Relaxed structures: Fm-3m NdTe(100) on Fm-3m Pt(100)

5 cells of NdTe(100) on 13 of Pt(100), with [031] along [015]; the film is strained by +0.1% and +0.1% in the plane and +0.2% along its normal. The learned potential PET-MAD placed the film on the substrate, for up to three pairs of terminations. DFT then relaxed up to 6 Å on each side of the interface, with the rest of the substrate held and the rest of the film rigid, and the same atoms of each slab alone.

The interface (20 Nd, 78 Pt and 20 Te atoms), relaxed in r2SCAN+rVV10:
118
Lattice="-8.3482 -5.5655 0 5.5655 -8.3482 0 0 0 35.84" pbc="T T F"
Pt -1.391 -12.52 6.657
Pt -4.173 -9.738 6.657
Pt -1.391 -9.738 6.657
Pt 1.392 -9.738 6.657
Pt -6.956 -6.955 6.657
Pt -4.173 -6.955 6.657
Pt -1.391 -6.955 6.657
Pt 1.392 -6.955 6.657
Pt 4.175 -6.955 6.657
Pt -4.173 -4.172 6.657
Pt -1.391 -4.172 6.657
Pt 1.392 -4.172 6.657
Pt -1.391 -1.389 6.657
Pt -2.783 -11.131 8.569
Pt 0 -11.131 8.569
Pt -5.566 -8.348 8.569
Pt -2.783 -8.348 8.569
Pt 0 -8.348 8.569
Pt 2.782 -8.348 8.569
Pt -5.566 -5.566 8.569
Pt -2.783 -5.566 8.569
Pt 0 -5.566 8.569
Pt 2.783 -5.566 8.569
Pt -2.783 -2.783 8.569
Pt 0 -2.783 8.569
Pt 0 0 8.569
Pt -1.392 -12.522 10.53
Pt -4.175 -9.739 10.53
Pt -1.392 -9.739 10.53
Pt 1.39 -9.74 10.53
Pt -6.958 -6.957 10.53
Pt -4.175 -6.957 10.53
Pt -1.392 -6.957 10.53
Pt 1.39 -6.957 10.53
Pt 4.173 -6.957 10.53
Pt -4.175 -4.174 10.53
Pt -1.392 -4.174 10.53
Pt 1.39 -4.174 10.53
Pt -1.392 -1.391 10.53
Pt -2.784 -11.13 12.474
Pt 0.005 -11.132 12.475
Pt -2.784 -8.354 12.475
Pt -5.566 -8.339 12.475
Pt 0 -8.349 12.499
Pt 2.783 -8.343 12.475
Pt -5.575 -5.567 12.475
Pt -2.782 -5.565 12.474
Pt -0.006 -5.565 12.475
Pt 2.783 -5.567 12.474
Pt -2.785 -2.784 12.474
Pt 0.009 -2.783 12.475
Pt 0 -0.01 12.475
Pt -1.387 -12.514 14.435
Pt -1.401 -9.765 14.44
Pt 1.416 -9.751 14.439
Pt -4.163 -9.694 14.42
Pt -6.956 -6.958 14.44
Pt -4.164 -6.962 14.435
Pt 4.165 -7.004 14.42
Pt -1.415 -6.948 14.439
Pt 1.402 -6.934 14.439
Pt -4.221 -4.165 14.42
Pt -1.345 -4.186 14.419
Pt 1.389 -4.185 14.434
Pt -1.401 -1.389 14.434
Pt 0.001 -8.35 16.198
Pt -2.816 -11.154 16.321
Pt -2.803 -5.533 16.32
Pt 2.819 -5.546 16.318
Pt -2.761 -2.819 16.319
Pt -5.547 -8.31 16.429
Pt -5.605 -5.55 16.429
Pt 0.042 -2.802 16.427
Pt -0.016 -0.042 16.427
Pt -0.022 -11.115 16.655
Pt 2.767 -8.374 16.654
Pt -2.763 -8.327 16.653
Pt 0.026 -5.585 16.652
Nd -2.039 -12.363 18.672
Nd -4.004 -6.313 18.672
Nd 2.048 -4.35 18.673
Nd -1.556 -2.053 18.673
Nd 0.005 -8.359 18.803
Te -3.057 -9.318 19.18
Te 3.066 -7.396 19.183
Te -0.957 -5.296 19.181
Te -4.599 -3.071 19.182
Te -6.954 -6.966 19.516
Te -2.228 -12.25 22.349
Nd 0.827 -11.418 22.331
Nd -3.049 -9.181 22.33
Nd 3.064 -7.542 22.331
Te -3.88 -6.126 22.349
Nd -0.812 -5.304 22.331
Te 2.243 -4.473 22.349
Te -1.669 -2.248 22.349
Te 0.008 -8.361 22.357
Nd -6.948 -6.971 22.484
Te 0.843 -11.42 25.48
Te -3.053 -9.194 25.48
Te 3.07 -7.524 25.48
Te -6.948 -6.968 25.48
Te -0.826 -5.298 25.48
Nd -2.219 -12.255 25.665
Nd 0.007 -8.359 25.665
Nd -3.889 -6.133 25.665
Nd 2.233 -4.463 25.665
Nd -1.663 -2.237 25.665
Nd 0.842 -11.416 28.572
Nd -3.054 -9.19 28.572
Nd 3.068 -7.52 28.572
Nd -6.95 -6.964 28.572
Nd -0.828 -5.294 28.572
Te -2.218 -12.252 29.025
Te 0.008 -8.356 29.025
Te -3.888 -6.13 29.025
Te 2.234 -4.46 29.025
Te -1.662 -2.234 29.025

The strained slab of Fm-3m NdTe(100) alone (20 Nd and 20 Te atoms), relaxed in r2SCAN+rVV10:
40
Lattice="-8.3482 -5.5655 0 5.5655 -8.3482 0 0 0 24" pbc="T T F"
Te 0.853 -11.426 6.973
Te -3.043 -9.199 6.973
Te 3.079 -7.53 6.973
Te -6.939 -6.973 6.973
Te -0.817 -5.303 6.973
Nd -2.208 -12.26 7.513
Nd 0.018 -8.364 7.513
Nd -3.878 -6.138 7.513
Nd 2.244 -4.469 7.513
Nd -1.652 -2.243 7.513
Nd 0.854 -11.427 10.209
Nd -3.042 -9.2 10.209
Nd 3.08 -7.531 10.209
Nd -6.938 -6.974 10.209
Nd -0.816 -5.304 10.209
Te -2.207 -12.261 10.566
Te 0.019 -8.366 10.566
Te -3.877 -6.139 10.566
Te 2.245 -4.47 10.566
Te -1.651 -2.243 10.566
Te 0.853 -11.426 13.539
Te -3.043 -9.2 13.539
Te 3.079 -7.53 13.539
Te -6.938 -6.973 13.539
Te -0.816 -5.304 13.539
Nd -2.21 -12.261 13.723
Nd 0.017 -8.365 13.723
Nd -3.879 -6.139 13.723
Nd 2.243 -4.469 13.723
Nd -1.653 -2.243 13.723
Nd 0.852 -11.422 16.631
Nd -3.044 -9.196 16.631
Nd 3.078 -7.526 16.631
Nd -6.94 -6.969 16.631
Nd -0.818 -5.3 16.631
Te -2.208 -12.257 17.084
Te 0.018 -8.361 17.084
Te -3.878 -6.135 17.084
Te 2.244 -4.466 17.084
Te -1.652 -2.239 17.084
